Relaxed structures from a DFT study of these cases:
- Mo (Im-3m)
- pseudomorphic Mo on Ir(111)

They can include metastable forms and reference structures, such as a clean host or a free molecule. Learned potentials proposed many of the starting structures, and made any amorphous part.

Whole layers (Ir8Mo), relaxed in r2SCAN+rVV10 with the first 2 atoms held:
9
Lattice="2.7111 0 0 1.3555 2.3478 0 0 0 37.5" pbc="T T F"
Ir 1.355 0.783 2
Ir 2.711 1.565 4.214
Ir 0 0 6.407
Ir 1.356 0.783 8.63
Ir 2.712 1.566 10.845
Ir 0.001 0.001 13.054
Ir 1.357 0.783 15.256
Ir 2.712 1.566 17.562
Mo 0.001 0.001 19.718

Whole layers (Ir8Mo), relaxed in r2SCAN+rVV10 with the first 2 atoms held:
9
Lattice="2.7111 0 0 1.3555 2.3478 0 0 0 37.5" pbc="T T F"
Ir 1.355 0.783 2
Ir 2.711 1.565 4.214
Ir 0.002 0.001 6.408
Ir 1.359 0.785 8.63
Ir 2.716 1.568 10.844
Ir 0.006 0.004 13.055
Ir 1.363 0.787 15.26
Ir 2.719 1.57 17.541
Mo 1.364 0.788 19.682

Whole layers (Ir8Mo), relaxed in PBEsol with the first 2 atoms held:
9
Lattice="2.7085 0 0 1.3542 2.3456 0 0 0 37.4648" pbc="T T F"
Ir 1.354 0.782 1.998
Ir 2.708 1.564 4.21
Ir 0.002 0.001 6.402
Ir 1.357 0.784 8.622
Ir 2.713 1.566 10.833
Ir 0.006 0.003 13.043
Ir 1.361 0.786 15.247
Ir 2.716 1.568 17.521
Mo 1.361 0.786 19.654

Whole layers (Ir8Mo), relaxed in rev-vdW-DF2 with the first 2 atoms held:
9
Lattice="2.7288 0 0 1.3644 2.3632 0 0 0 37.7456" pbc="T T F"
Ir 1.364 0.788 2.013
Ir 2.729 1.575 4.241
Ir 0.001 0.001 6.45
Ir 1.367 0.789 8.686
Ir 2.732 1.577 10.914
Ir 0.005 0.003 13.139
Ir 1.37 0.791 15.36
Ir 2.735 1.579 17.654
Mo 1.372 0.792 19.799

Whole layers (Ir8Mo), relaxed in RPBE with the first 2 atoms held:
9
Lattice="2.7481 0 0 1.374 2.3799 0 0 0 38.0126" pbc="T T F"
Ir 1.374 0.793 2.027
Ir 2.748 1.587 4.271
Ir 0.001 0 6.493
Ir 1.375 0.794 8.746
Ir 2.75 1.587 10.99
Ir 0.002 0.001 13.232
Ir 1.376 0.795 15.466
Ir 2.751 1.588 17.783
Mo 1.377 0.795 19.938

Whole layers (Ir8Mo2), relaxed in r2SCAN+rVV10 with the first 2 atoms held:
10
Lattice="2.7111 0 0 1.3555 2.3478 0 0 0 37.5" pbc="T T F"
Ir 1.355 0.783 2
Ir 2.711 1.565 4.214
Ir 4.066 2.347 6.408
Ir 1.353 0.782 8.63
Ir 2.707 1.565 10.844
Ir 2.704 0.001 13.055
Ir 1.351 0.781 15.269
Ir 2.699 1.567 17.522
Mo 1.326 0.793 19.713
Mo 3.011 1.378 22.106

Whole layers (Ir8Mo2), relaxed in PBEsol with the first 2 atoms held:
10
Lattice="2.7085 0 0 1.3542 2.3456 0 0 0 37.4648" pbc="T T F"
Ir 1.354 0.782 1.998
Ir 2.708 1.564 4.21
Ir 2.707 0.002 6.402
Ir 1.352 0.787 8.621
Ir 2.705 1.57 10.833
Ir 2.704 0.005 13.042
Ir 1.349 0.792 15.254
Ir 2.704 1.568 17.502
Mo 1.35 0.771 19.683
Mo 2.728 1.88 22.063

Whole layers (Ir8Mo2), relaxed in rev-vdW-DF2 with the first 2 atoms held:
10
Lattice="2.7288 0 0 1.3644 2.3632 0 0 0 37.7456" pbc="T T F"
Ir 1.364 0.788 2.013
Ir 2.729 1.575 4.241
Ir 0.001 0.001 6.45
Ir 1.365 0.79 8.685
Ir 2.73 1.577 10.914
Ir 1.366 2.363 13.139
Ir 1.366 0.792 15.367
Ir 2.731 1.573 17.635
Mo 1.367 0.766 19.829
Mo 2.738 1.927 22.215

Whole layers (Ir8Mo2), relaxed in RPBE with the first 2 atoms held:
10
Lattice="2.7481 0 0 1.374 2.3799 0 0 0 38.0126" pbc="T T F"
Ir 1.374 0.793 2.027
Ir 2.748 1.587 4.271
Ir 0 0 6.494
Ir 1.374 0.794 8.745
Ir 2.748 1.586 10.99
Ir 1.374 2.377 13.23
Ir 1.374 0.795 15.474
Ir 2.749 1.581 17.761
Mo 1.375 0.768 19.968
Mo 2.747 1.933 22.374

Whole layers (Ir8Mo2), relaxed in r2SCAN+rVV10 with the first 2 atoms held:
10
Lattice="2.7111 0 0 1.3555 2.3478 0 0 0 37.5" pbc="T T F"
Ir 1.355 0.783 2
Ir 2.711 1.565 4.214
Ir 4.064 2.347 6.408
Ir 1.352 0.78 8.63
Ir 2.706 1.562 10.844
Ir 4.06 2.344 13.054
Ir 1.348 0.778 15.258
Ir 2.703 1.56 17.546
Mo 4.057 2.343 19.759
Mo 1.346 0.777 22.187

Whole layers (Ir8Mo2), relaxed in r2SCAN+rVV10 with the first 2 atoms held:
10
Lattice="2.7111 0 0 1.3555 2.3478 0 0 0 37.5" pbc="T T F"
Ir 1.355 0.783 2
Ir 2.711 1.565 4.214
Ir 0.001 0.001 6.407
Ir 1.356 0.784 8.629
Ir 2.712 1.567 10.845
Ir 0.002 0.002 13.056
Ir 1.358 0.784 15.257
Ir 2.713 1.567 17.55
Mo 0.003 0.002 19.747
Mo 2.715 1.566 22.165

Whole layers (Ir8Mo2), relaxed in r2SCAN+rVV10 with the first 2 atoms held:
10
Lattice="2.7111 0 0 1.3555 2.3478 0 0 0 37.5" pbc="T T F"
Ir 1.355 0.783 2
Ir 2.711 1.565 4.214
Ir 4.065 2.347 6.408
Ir 1.353 0.78 8.63
Ir 2.708 1.563 10.844
Ir 4.064 2.346 13.055
Ir 1.349 0.778 15.269
Ir 2.71 1.564 17.522
Mo 1.37 0.79 19.712
Mo 2.392 1.376 22.105

Whole layers (Ir8Mo2), relaxed in r2SCAN+rVV10 with the first 2 atoms held:
10
Lattice="2.7111 0 0 1.3555 2.3478 0 0 0 37.5" pbc="T T F"
Ir 1.355 0.783 2
Ir 2.711 1.565 4.214
Ir 0.001 0.001 6.408
Ir 1.357 0.784 8.629
Ir 2.713 1.567 10.843
Ir 0.002 0.002 13.053
Ir 1.358 0.785 15.268
Ir 2.714 1.567 17.521
Mo 1.358 0.785 19.714
Mo 0.003 0.002 22.152

Whole layers (Ir8Mo2), relaxed in r2SCAN+rVV10 with the first 2 atoms held:
10
Lattice="2.7111 0 0 1.3555 2.3478 0 0 0 37.5" pbc="T T F"
Ir 1.355 0.783 2
Ir 2.711 1.565 4.214
Ir 0.001 0 6.408
Ir 1.357 0.783 8.63
Ir 2.713 1.564 10.844
Ir 1.358 2.345 13.054
Ir 1.359 0.783 15.269
Ir 2.715 1.559 17.521
Mo 1.36 0.758 19.712
Mo 2.698 1.929 22.104

Whole layers (Ir8Mo2), relaxed in r2SCAN+rVV10 with the first 2 atoms held:
10
Lattice="2.7111 0 0 1.3555 2.3478 0 0 0 37.5" pbc="T T F"
Ir 1.355 0.783 2
Ir 2.711 1.565 4.214
Ir 1.354 2.344 6.407
Ir 1.353 0.775 8.629
Ir 2.705 1.554 10.845
Ir 1.349 2.334 13.056
Ir 1.347 0.765 15.257
Ir 2.715 1.554 17.545
Mo 1.344 2.325 19.754
Mo 3.059 1.716 22.134

Whole layers (Ir8Mo3), relaxed in r2SCAN+rVV10 with the first 2 atoms held:
11
Lattice="2.7111 0 0 1.3555 2.3478 0 0 0 37.5" pbc="T T F"
Ir 1.355 0.783 2
Ir 2.711 1.565 4.214
Ir 4.064 2.346 6.408
Ir 1.351 0.78 8.63
Ir 2.704 1.562 10.844
Ir 4.059 2.344 13.055
Ir 1.347 0.779 15.266
Ir 2.7 1.573 17.528
Mo 1.346 0.791 19.711
Mo 2.766 0.942 22.143
Mo 1.631 0.988 24.49

Whole layers (Ir8Mo3), relaxed in r2SCAN+rVV10 with the first 2 atoms held:
11
Lattice="2.7111 0 0 1.3555 2.3478 0 0 0 37.5" pbc="T T F"
Ir 1.355 0.783 2
Ir 2.711 1.565 4.214
Ir 0.001 0 6.408
Ir 1.357 0.784 8.63
Ir 2.712 1.566 10.844
Ir 0.002 0.001 13.054
Ir 1.36 0.787 15.266
Ir 2.708 1.559 17.527
Mo 1.342 0.757 19.708
Mo 3.009 1.829 22.16
Mo 1.955 1.592 24.508

Whole layers (Ir8Mo3), relaxed in PBEsol with the first 2 atoms held:
11
Lattice="2.7085 0 0 1.3542 2.3456 0 0 0 37.4648" pbc="T T F"
Ir 1.354 0.782 1.998
Ir 2.708 1.564 4.21
Ir 2.708 0 6.403
Ir 1.353 0.782 8.622
Ir 2.707 1.564 10.834
Ir 2.706 0 13.043
Ir 1.354 0.784 15.253
Ir 2.701 1.558 17.51
Mo 1.338 0.759 19.682
Mo 2.984 1.797 22.115
Mo 1.94 1.494 24.443

Whole layers (Ir8Mo3), relaxed in rev-vdW-DF2 with the first 2 atoms held:
11
Lattice="2.7288 0 0 1.3644 2.3632 0 0 0 37.7456" pbc="T T F"
Ir 1.364 0.788 2.013
Ir 2.729 1.575 4.241
Ir 1.365 2.362 6.45
Ir 1.365 0.786 8.685
Ir 2.729 1.572 10.914
Ir 1.364 2.359 13.139
Ir 1.366 0.785 15.365
Ir 2.724 1.564 17.642
Mo 1.35 0.756 19.825
Mo 3.014 1.816 22.27
Mo 1.971 1.524 24.608

Whole layers (Ir8Mo3), relaxed in RPBE with the first 2 atoms held:
11
Lattice="2.7481 0 0 1.374 2.3799 0 0 0 38.0126" pbc="T T F"
Ir 1.374 0.793 2.027
Ir 2.748 1.587 4.271
Ir 0.001 0 6.493
Ir 1.376 0.794 8.745
Ir 2.75 1.587 10.99
Ir 0.003 0 13.23
Ir 1.38 0.796 15.472
Ir 2.747 1.58 17.768
Mo 1.363 0.768 19.965
Mo 3.032 1.828 22.437
Mo 1.972 1.552 24.79

Whole layers (Ir8Mo3), relaxed in r2SCAN+rVV10 with the first 2 atoms held:
11
Lattice="2.7111 0 0 1.3555 2.3478 0 0 0 37.5" pbc="T T F"
Ir 1.355 0.783 2
Ir 2.711 1.565 4.214
Ir 1.356 2.347 6.408
Ir 1.358 0.78 8.63
Ir 2.715 1.562 10.846
Ir 1.361 2.343 13.055
Ir 1.361 0.776 15.256
Ir 2.705 1.559 17.55
Mo 1.377 2.34 19.75
Mo 2.282 1.416 22.186
Mo 3.034 2.206 24.537

Whole layers (Ir8Mo3), relaxed in r2SCAN+rVV10 with the first 2 atoms held:
11
Lattice="2.7111 0 0 1.3555 2.3478 0 0 0 37.5" pbc="T T F"
Ir 1.355 0.783 2
Ir 2.711 1.565 4.214
Ir 2.709 0 6.408
Ir 1.353 0.782 8.629
Ir 2.707 1.564 10.845
Ir 2.705 0 13.054
Ir 1.348 0.781 15.256
Ir 2.705 1.559 17.547
Mo 1.364 2.346 19.754
Mo 1.985 0.996 22.188
Mo 1.338 0.102 24.536

Whole layers (Ir8Mo3), relaxed in r2SCAN+rVV10 with the first 2 atoms held:
11
Lattice="2.7111 0 0 1.3555 2.3478 0 0 0 37.5" pbc="T T F"
Ir 1.355 0.783 2
Ir 2.711 1.565 4.214
Ir 2.711 0 6.407
Ir 1.355 0.782 8.629
Ir 2.711 1.564 10.845
Ir 1.356 2.347 13.055
Ir 1.357 0.783 15.256
Ir 2.704 1.576 17.549
Mo 1.362 2.335 19.75
Mo 2.61 2.018 22.185
Mo 2.297 0.974 24.536

Whole layers (Ir8Mo3), relaxed in r2SCAN+rVV10 with the first 2 atoms held:
11
Lattice="2.7111 0 0 1.3555 2.3478 0 0 0 37.5" pbc="T T F"
Ir 1.355 0.783 2
Ir 2.711 1.565 4.214
Ir 1.356 2.347 6.407
Ir 1.356 0.783 8.629
Ir 2.71 1.563 10.845
Ir 1.356 2.346 13.055
Ir 1.357 0.781 15.256
Ir 2.709 1.564 17.55
Mo 2.71 0.002 19.75
Mo 2.644 2.223 22.171
Mo 3.787 2.169 24.517

Whole layers (Ir8Mo3), relaxed in r2SCAN+rVV10 with the first 2 atoms held:
11
Lattice="2.7111 0 0 1.3555 2.3478 0 0 0 37.5" pbc="T T F"
Ir 1.355 0.783 2
Ir 2.711 1.565 4.214
Ir 0 0 6.408
Ir 1.356 0.782 8.63
Ir 2.712 1.564 10.844
Ir 1.358 2.346 13.055
Ir 1.358 0.781 15.267
Ir 2.725 1.556 17.528
Mo 1.372 0.775 19.711
Mo 2.227 1.925 22.144
Mo 1.712 0.919 24.491

Whole layers (Ir8Mo3), relaxed in r2SCAN+rVV10 with the first 2 atoms held:
11
Lattice="2.7111 0 0 1.3555 2.3478 0 0 0 37.5" pbc="T T F"
Ir 1.355 0.783 2
Ir 2.711 1.565 4.214
Ir 0.001 0.001 6.408
Ir 1.358 0.784 8.63
Ir 2.715 1.567 10.845
Ir 0.006 0.002 13.055
Ir 1.361 0.788 15.267
Ir 2.726 1.562 17.527
Mo 1.383 0.76 19.709
Mo 2.442 1.833 22.161
Mo 3.5 1.607 24.509

Whole layers (Ir8Mo3), relaxed in r2SCAN+rVV10 with the first 2 atoms held:
11
Lattice="2.7111 0 0 1.3555 2.3478 0 0 0 37.5" pbc="T T F"
Ir 1.355 0.783 2
Ir 2.711 1.565 4.214
Ir 1.356 2.348 6.408
Ir 1.356 0.782 8.63
Ir 2.712 1.566 10.844
Ir 0.001 0 13.054
Ir 1.356 0.781 15.267
Ir 2.714 1.578 17.526
Mo 1.358 0.812 19.714
Mo 2.83 0.697 22.16
Mo 1.913 2.05 24.507

Whole layers (Ir8Mo3), relaxed in r2SCAN+rVV10 with the first 2 atoms held:
11
Lattice="2.7111 0 0 1.3555 2.3478 0 0 0 37.5" pbc="T T F"
Ir 1.355 0.783 2
Ir 2.711 1.565 4.214
Ir 4.066 2.347 6.408
Ir 1.355 0.783 8.63
Ir 2.71 1.564 10.844
Ir 4.066 2.347 13.054
Ir 1.354 0.783 15.267
Ir 2.72 1.557 17.526
Mo 1.379 0.766 19.714
Mo 1.899 1.895 22.16
Mo 3.528 2.013 24.507

Whole layers (Ir8Mo), relaxed in r2SCAN+rVV10 with the first 2 atoms held:
9
Lattice="2.7111 0 0 1.3555 2.3478 0 0 0 37.5" pbc="T T F"
Ir 1.355 0.783 2
Ir 2.711 1.565 4.214
Ir 4.065 2.347 6.406
Ir 1.353 0.781 8.629
Ir 2.708 1.563 10.837
Ir 4.063 2.346 13.041
Ir 1.351 0.78 15.313
Mo 2.706 1.562 17.567
Ir 4.062 2.345 19.709

Whole layers (Ir8Mo), relaxed in r2SCAN+rVV10 with the first 2 atoms held:
9
Lattice="2.7111 0 0 1.3555 2.3478 0 0 0 37.5" pbc="T T F"
Ir 1.355 0.783 2
Ir 2.711 1.565 4.214
Ir 0.001 0.001 6.408
Ir 1.357 0.783 8.633
Ir 2.713 1.566 10.841
Ir 0.003 0.002 13.041
Ir 1.359 0.785 15.332
Mo 2.715 1.567 17.551
Ir 1.36 0.785 19.666

Whole layers (Ir8Mo), relaxed in PBEsol with the first 2 atoms held:
9
Lattice="2.7085 0 0 1.3542 2.3456 0 0 0 37.4648" pbc="T T F"
Ir 1.354 0.782 1.998
Ir 2.708 1.564 4.21
Ir 4.062 2.345 6.402
Ir 1.353 0.781 8.624
Ir 2.707 1.563 10.83
Ir 4.06 2.344 13.028
Ir 1.351 0.78 15.315
Mo 2.706 1.562 17.527
Ir 1.351 0.78 19.635

Whole layers (Ir8Mo), relaxed in rev-vdW-DF2 with the first 2 atoms held:
9
Lattice="2.7288 0 0 1.3644 2.3632 0 0 0 37.7456" pbc="T T F"
Ir 1.364 0.788 2.013
Ir 2.729 1.575 4.241
Ir 0.001 0 6.45
Ir 1.366 0.788 8.689
Ir 2.731 1.576 10.911
Ir 0.002 0.001 13.126
Ir 1.367 0.789 15.434
Mo 2.732 1.577 17.656
Ir 1.367 0.789 19.776

Whole layers (Ir8Mo), relaxed in RPBE with the first 2 atoms held:
9
Lattice="2.7481 0 0 1.374 2.3799 0 0 0 38.0126" pbc="T T F"
Ir 1.374 0.793 2.027
Ir 2.748 1.587 4.271
Ir 0.001 0.001 6.494
Ir 1.376 0.794 8.749
Ir 2.751 1.588 10.988
Ir 0.003 0.002 13.217
Ir 1.378 0.796 15.546
Mo 2.753 1.589 17.784
Ir 1.379 0.796 19.918
